Relaxed structures from a DFT study of H2O adsorbed on bare β-Si3N4(10-10)

They can include metastable forms and reference structures, such as a clean host or a free molecule. Learned potentials proposed many of the starting structures, and made any amorphous part.

A slab (H14N48OSi36), relaxed in r2SCAN+rVV10 with the first 48 atoms held:
99
Lattice="11.5584 0 0 -1.5723 11.451 0 0 0 23" pbc="T T F"
H 10.957 0.417 5
H 8.768 2.325 5
H 6.58 4.234 5
H 4.391 6.143 5
H 2.203 8.051 5
H 0.014 9.96 5
H 4.838 0.961 6.159
H 2.649 2.869 6.159
H 0.461 4.778 6.159
H 9.831 6.686 6.159
H 7.642 8.595 6.159
H 5.454 10.504 6.159
Si 10.872 0.317 6.477
Si 8.683 2.225 6.477
Si 6.495 4.134 6.477
Si 4.306 6.042 6.477
Si 2.118 7.951 6.477
Si -0.071 9.859 6.477
N 5.232 0.477 6.955
N 9.247 0.663 6.975
N 3.044 2.386 6.955
N 7.058 2.571 6.975
N 0.855 4.294 6.955
N 4.87 4.48 6.975
N 10.225 6.203 6.955
N 2.681 6.388 6.975
N 8.037 8.111 6.955
N 0.493 8.297 6.975
N 5.848 10.02 6.955
N 9.863 10.205 6.975
N 0.355 1.511 7.179
N 9.725 3.42 7.179
N 7.536 5.328 7.179
N 5.348 7.237 7.179
N 3.159 9.145 7.179
N 0.971 11.054 7.179
Si 1.998 1.187 7.629
Si -0.191 3.095 7.629
Si 9.18 5.003 7.629
Si 6.991 6.912 7.629
Si 4.803 8.82 7.629
Si 2.614 10.729 7.629
Si 6.138 1.516 7.997
Si 3.95 3.425 7.997
Si 1.761 5.333 7.997
Si -0.427 7.242 7.997
Si 8.943 9.15 7.997
Si 6.754 11.059 7.997
N 7.269 0.599 8.901
N 5.065 2.515 8.905
N 2.903 4.427 8.902
N 0.693 6.341 8.904
N 10.078 8.24 8.903
N 7.866 10.146 8.901
N -0.014 3.27 9.346
N 7.147 7.062 9.363
N 2.766 10.879 9.363
N 1.964 1.13 9.474
N 9.154 4.948 9.473
N 4.782 8.773 9.473
Si 3.466 0.565 10.402
Si 1.174 2.537 10.402
Si 10.649 4.351 10.401
Si 8.388 6.351 10.401
Si 6.28 8.2 10.402
Si 4.009 10.178 10.401
Si 7.404 0.759 10.643
Si 3.007 4.57 10.647
Si 0.836 6.458 10.649
Si 10.188 8.399 10.647
Si 8.021 10.301 10.64
Si 5.224 2.645 10.651
Si 8.106 3.725 10.819
Si 3.708 7.548 10.826
Si -0.673 11.39 10.801
N 6.983 2.476 10.865
N 2.599 6.291 10.871
N 9.782 10.121 10.864
N 9.104 0.496 11.019
N 4.727 4.309 11.01
N 0.347 8.127 11.009
Si 5.792 5.512 11.286
Si 1.408 9.335 11.281
N 0.212 1.378 11.363
N 4.276 1.553 11.383
N 9.629 3.238 11.357
N 2.069 3.466 11.374
N 7.408 5.181 11.359
N -0.112 5.363 11.375
N 5.247 7.071 11.36
N 9.251 7.298 11.379
N 3.026 9.006 11.36
N 7.086 9.196 11.381
N 0.859 10.89 11.355
N 4.881 11.116 11.377
Si 10.133 1.66 11.589
O 9.94 1.375 13.424
H 9.508 0.529 13.626
H 10.734 1.492 13.967

A slab (H14N48OSi36), relaxed in r2SCAN+rVV10 with the first 48 atoms held:
99
Lattice="11.5584 0 0 -1.5723 11.451 0 0 0 23" pbc="T T F"
H 10.957 0.417 5
H 8.768 2.325 5
H 6.58 4.234 5
H 4.391 6.143 5
H 2.203 8.051 5
H 0.014 9.96 5
H 4.838 0.961 6.159
H 2.649 2.869 6.159
H 0.461 4.778 6.159
H 9.831 6.686 6.159
H 7.642 8.595 6.159
H 5.454 10.504 6.159
Si 10.872 0.317 6.477
Si 8.683 2.225 6.477
Si 6.495 4.134 6.477
Si 4.306 6.042 6.477
Si 2.118 7.951 6.477
Si -0.071 9.859 6.477
N 5.232 0.477 6.955
N 9.247 0.663 6.975
N 3.044 2.386 6.955
N 7.058 2.571 6.975
N 0.855 4.294 6.955
N 4.87 4.48 6.975
N 10.225 6.203 6.955
N 2.681 6.388 6.975
N 8.037 8.111 6.955
N 0.493 8.297 6.975
N 5.848 10.02 6.955
N 9.863 10.205 6.975
N 0.355 1.511 7.179
N 9.725 3.42 7.179
N 7.536 5.328 7.179
N 5.348 7.237 7.179
N 3.159 9.145 7.179
N 0.971 11.054 7.179
Si 1.998 1.187 7.629
Si -0.191 3.095 7.629
Si 9.18 5.003 7.629
Si 6.991 6.912 7.629
Si 4.803 8.82 7.629
Si 2.614 10.729 7.629
Si 6.138 1.516 7.997
Si 3.95 3.425 7.997
Si 1.761 5.333 7.997
Si -0.427 7.242 7.997
Si 8.943 9.15 7.997
Si 6.754 11.059 7.997
N 7.277 0.607 8.905
N 5.066 2.519 8.907
N 2.895 4.419 8.903
N 0.688 6.336 8.907
N 10.081 8.238 8.905
N 7.868 10.149 8.905
N 2.789 10.903 9.346
N -0.038 3.245 9.36
N 7.144 7.062 9.36
N 1.968 1.133 9.467
N 9.155 4.954 9.47
N 4.774 8.764 9.468
Si 3.464 0.537 10.394
Si 1.2 2.537 10.398
Si 10.652 4.382 10.397
Si 8.384 6.358 10.398
Si 6.271 8.195 10.398
Si 3.981 10.165 10.395
Si 3.003 4.577 10.648
Si 7.379 0.748 10.65
Si 5.209 2.637 10.653
Si 0.837 6.484 10.657
Si 10.213 8.391 10.655
Si 8.026 10.274 10.65
Si 8.08 3.727 10.825
Si 3.703 7.56 10.787
Si -0.658 11.363 10.789
N 6.971 2.469 10.875
N 2.6 6.294 10.863
N 9.784 10.11 10.863
N 9.097 0.486 11.013
N 4.72 4.303 11.013
N 0.355 8.133 11.055
N 0.22 1.361 11.348
Si 10.162 1.692 11.283
Si 5.781 5.512 11.283
N 5.234 7.067 11.346
N 3.017 8.997 11.343
N 0.861 10.879 11.342
N 4.262 1.539 11.38
N 9.618 3.25 11.354
N 2.071 3.47 11.379
N 7.399 5.185 11.356
N -0.098 5.37 11.377
N 9.252 7.297 11.374
N 7.073 9.186 11.383
N 4.865 11.096 11.377
Si 1.386 9.306 11.592
O 1.438 9.38 13.47
H 1.238 10.293 13.739
H 2.339 9.179 13.772
